Relaxed crystal structures

Sr2Nb5O10 (Amm2), relaxed in r2SCAN:
{"group": "Amm2", "cell": {"a": 6.255, "b": 14.784, "c": 5.079}, "sites": [["Sr", "4e", 0.5, 0.1173, 0.99], ["Nb", "2a", 0, 0, 0.8259], ["Nb", "4d", 0, 0.0994, 0.3334], ["Nb", "4d", 0, 0.2985, 0.3284], ["O", "4c", 0.2087, 0, 0.1569], ["O", "8f", 0.2006, 0.1006, 0.6664], ["O", "8f", 0.2002, 0.2999, 0.6638]]}

SrNb3O6 (P6322), relaxed in r2SCAN:
{"group": "P6_322", "cell": {"a": 5.094, "c": 12.719}, "sites": [["Sr", "2c", "1/3", "2/3", 0.25], ["Nb", "2a", 0, 0, 0], ["Nb", "4f", "1/3", "2/3", 0.9945], ["O", "12i", 0.3299, -0.0106, 0.0979]]}

ZrNb3O6 (R-3), no spin, relaxed in r2SCAN:
{"group": "R-3", "cell": {"a": 8.179, "c": 14.561}, "sites": [["Nb", "18f", 0.9783, 0.7907, 0.0776], ["Zr", "6c", 0, 0, 0.2768], ["O", "18f", 0.4133, 0.1697, -0.0032], ["O", "18f", 0.0219, 0.2042, 0.1722]]}

Li2Nb7O11 (P-3m1), relaxed in r2SCAN:
{"group": "P-3m1", "cell": {"a": 6.069, "c": 7.43}, "sites": [["Li", "2d", "1/3", "2/3", 0.439], ["Nb", "6i", 0.8448, 0.1552, 0.1514], ["Nb", "1b", 0, 0, 0.5], ["O", "3e", 0.5, 0, 0], ["O", "6i", 0.1547, 0.8453, 0.3369], ["O", "2d", "1/3", "2/3", 0.7027]]}

SrNb3O6 (P6322), no spin, relaxed in r2SCAN:
{"group": "P6_322", "cell": {"a": 5.099, "c": 12.535}, "sites": [["Sr", "2c", "1/3", "2/3", 0.25], ["Nb", "6g", 0.3286, 0, 0], ["O", "12i", 0.6622, -0.0028, 0.0993]]}

Nb6O13 (C2/m), no spin, relaxed in r2SCAN:
{"group": "C2/m", "cell": {"a": 12.763, "b": 3.906, "c": 10.619, "beta": 100.87}, "sites": [["Nb", "4i", 0.3541, 0, 0.0069], ["Nb", "4i", 0.4094, 0, 0.3722], ["Nb", "4i", 0.7119, 0, 0.3625], ["O", "4i", 0.1805, 0, -0.0012], ["O", "4i", 0.8839, 0, 0.3966], ["O", "4i", 0.2441, 0, 0.4092], ["O", "2b", 0.5, 0, 0], ["O", "4i", 0.3834, 0, 0.1958], ["O", "4i", 0.6781, 0, 0.1913], ["O", "4i", 0.5656, 0, 0.4028]]}

Nb4O5 (Cmmm), no spin, relaxed in r2SCAN:
{"group": "Cmmm", "cell": {"a": 4.217, "b": 12.79, "c": 4.111}, "sites": [["Nb", "2b", 0.5, 0, 0], ["Nb", "2d", 0, 0, 0.5], ["Nb", "4i", 0, 0.1596, 0], ["O", "2c", 0.5, 0, 0.5], ["O", "4i", 0, 0.3342, 0], ["O", "4j", 0, 0.1617, 0.5]]}

Nb7O8 (Cmmm), relaxed in r2SCAN:
{"group": "Cmmm", "cell": {"a": 4.218, "b": 21.256, "c": 4.162}, "sites": [["Nb", "2a", 0, 0, 0], ["Nb", "4i", 0, 0.3988, 0], ["Nb", "4j", 0, 0.1008, 0.5], ["Nb", "4i", 0, 0.1936, 0], ["O", "2b", 0.5, 0, 0], ["O", "2d", 0, 0, 0.5], ["O", "4j", 0, 0.4035, 0.5], ["O", "4i", 0, 0.3003, 0], ["O", "4j", 0, 0.1958, 0.5]]}
